Relaxed structures: I41/a SrZnF4(001) on F-43m GaP(100)

1 cell of SrZnF4(001) on 2 of GaP(100), with [010] along [001]; the film is strained by +0.1% and +0.1% in the plane and −0.3% along its normal. The learned potential PET-MAD placed the film on the substrate, for up to three pairs of terminations. DFT then relaxed up to 6 Å on each side of the interface, with the rest of the substrate held and the rest of the film rigid, and the same atoms of each slab alone.

The interface (28 F, 14 Ga, 14 P, 7 Sr and 7 Zn atoms), relaxed in r2SCAN+rVV10:
70
Lattice="3.8427 3.8427 0 -3.8427 3.8427 0 0 0 51.2" pbc="T T F"
Ga 1.922 1.923 6.667
P -1.916 3.591 6.798
P 1.925 4.096 6.798
Ga -3.838 3.842 8.245
Ga 0.003 3.841 8.245
P 0.007 1.92 9.63
P -0.002 5.763 9.628
Ga -1.92 1.922 10.977
Ga -1.917 5.763 10.984
P -1.921 3.843 12.338
P 1.921 3.843 12.338
Ga 0 0 13.696
Ga 0 3.843 13.696
P 0 1.921 15.055
P 0 5.764 15.055
Ga -1.921 1.921 16.413
Ga 1.921 1.921 16.413
P -1.921 3.843 17.772
P 1.921 3.843 17.772
Ga 0 0 19.139
Ga 0 3.842 19.123
P 0.002 1.934 20.488
P 0 5.751 20.487
Ga -1.92 1.92 21.849
Ga -1.92 5.764 21.855
P -2.126 3.838 23.245
P 2.131 3.846 23.247
Ga 0.002 3.842 23.919
F 0.042 2.492 25.485
F -0.034 5.191 25.485
Sr -3.834 3.841 25.829
Zn 0.008 3.842 26.962
F -1.902 3.62 27.379
F 1.918 4.065 27.373
F 0.289 2.035 28.136
F -0.268 5.648 28.137
Zn -1.912 5.757 29.14
Sr -1.91 1.916 29.184
F 1.672 3.512 30.186
F -1.644 4.162 30.186
F -0.291 1.605 31.032
F 0.319 6.068 31.033
Zn -3.832 3.836 32.038
Sr 0.013 3.837 32.034
F 2.242 3.53 33.041
F -2.218 4.142 33.04
F -0.296 2.219 33.909
F 0.32 5.457 33.906
Zn -1.909 1.915 34.912
Sr -1.908 5.757 34.915
F -2.215 3.526 35.919
F 2.239 4.145 35.918
F 0.319 2.225 36.791
F -0.291 5.448 36.789
Sr -3.83 3.837 37.792
Zn 0.011 3.836 37.796
F -1.601 3.53 38.799
F 1.625 4.142 38.798
F 0.316 1.58 39.688
F -0.292 6.097 39.69
Sr -1.91 1.912 40.693
Zn -1.909 5.757 40.667
F 1.567 3.523 41.644
F -1.547 4.147 41.645
F -0.301 1.624 42.62
F 0.325 6.045 42.617
Zn -3.83 3.833 43.621
Sr 0.012 3.835 43.558
F 2.199 3.674 44.513
F -2.175 3.986 44.514

The strained slab of I41/a SrZnF4(001) alone (28 F, 7 Sr and 7 Zn atoms), relaxed in r2SCAN+rVV10:
42
Lattice="3.8427 3.8427 0 -3.8427 3.8427 0 0 0 33.6" pbc="T T F"
F 0.184 2.179 7.203
F -0.129 5.489 7.201
Zn 0.025 3.835 8.097
Sr -3.821 3.833 8.155
F -1.61 3.516 9.092
F 1.657 4.142 9.101
F 0.333 1.544 10.07
F -0.289 6.114 10.066
Sr -1.899 1.913 11.022
Zn -1.899 5.757 11.044
F 1.607 3.53 12.024
F -1.559 4.139 12.022
F -0.281 1.605 12.917
F 0.329 6.067 12.918
Zn -3.822 3.835 13.923
Sr 0.022 3.836 13.919
F 2.252 3.529 14.926
F -2.208 4.141 14.925
F -0.286 2.218 15.794
F 0.33 5.456 15.791
Zn -1.899 1.914 16.797
Sr -1.899 5.756 16.8
F -2.205 3.525 17.804
F 2.249 4.144 17.803
F 0.329 2.224 18.676
F -0.281 5.447 18.674
Sr -3.82 3.836 19.677
Zn 0.021 3.835 19.681
F -1.591 3.529 20.684
F 1.635 4.141 20.683
F 0.326 1.579 21.573
F -0.282 6.096 21.575
Sr -1.9 1.911 22.578
Zn -1.899 5.756 22.552
F 1.576 3.522 23.529
F -1.537 4.146 23.529
F -0.291 1.623 24.506
F 0.335 6.044 24.502
Sr 0.021 3.834 25.443
Zn -3.82 3.832 25.506
F 2.209 3.672 26.398
F -2.165 3.985 26.399

The interface (28 F, 14 Ga, 14 P, 7 Sr and 7 Zn atoms), relaxed in r2SCAN+rVV10:
70
Lattice="3.8427 3.8427 0 -3.8427 3.8427 0 0 0 53.76" pbc="T T F"
P -1.919 3.831 7.2
Ga -3.376 3.841 8.893
Ga -0.467 3.842 8.897
P 0.002 1.92 10.175
P 0 5.765 10.175
Ga 1.923 1.947 11.555
Ga 1.922 5.737 11.553
P -1.922 3.842 12.897
P 1.921 3.842 12.924
Ga 0 0 14.263
Ga 0 3.843 14.263
P 0 1.921 15.622
P 0 5.764 15.622
Ga -1.921 1.921 16.98
Ga 1.921 1.921 16.98
P -1.921 3.843 18.339
P 1.921 3.843 18.339
Ga 0 0 19.698
Ga 0 3.843 19.698
P -0.01 1.916 21.06
P 0.001 5.771 21.056
Ga -1.935 1.934 22.432
Ga 1.922 1.931 22.408
P 1.909 3.844 23.782
P -1.896 3.871 23.785
Ga 0.006 0.055 25.107
Ga 0.01 3.498 25.12
F 0.037 6.072 25.964
P -0.302 1.786 26.595
F -0.073 4.266 28.169
Sr 0.964 6.372 28.348
Zn 0.819 2.492 28.496
F 2.464 3.458 28.889
F -2.576 4.696 29.618
F -0.877 2.505 29.957
F 0.166 5.771 30.523
Zn -0.851 4.203 31.028
Sr 3.092 4.164 31.207
F 0.805 3.561 31.936
F -2.342 4.351 32.24
F -1.156 1.905 33.041
F -0.536 6.357 33.043
Sr 1.076 2.208 34.044
Zn 1.075 6.049 34.048
F -2.462 3.82 35.05
F 0.769 4.438 35.051
F -0.542 1.9 35.919
F -1.147 6.359 35.916
Sr -0.847 4.13 36.925
Zn 2.997 4.129 36.922
F -3.078 3.824 37.929
F 1.384 4.435 37.928
F -0.536 2.514 38.801
F -1.156 5.747 38.8
Zn 1.075 2.207 39.806
Sr 1.076 6.051 39.802
F 1.381 3.82 40.808
F -3.074 4.438 40.809
F -1.181 2.512 41.698
F -0.507 5.746 41.7
Zn -0.847 4.13 42.677
Sr 2.994 4.129 42.703
F 0.762 3.762 43.654
F -2.457 4.491 43.654
F -1.137 1.895 44.63
F -0.559 6.364 44.627
Sr 1.073 2.207 45.568
Zn 1.072 6.051 45.631
F -2.618 3.863 46.524
F 0.912 4.394 46.523
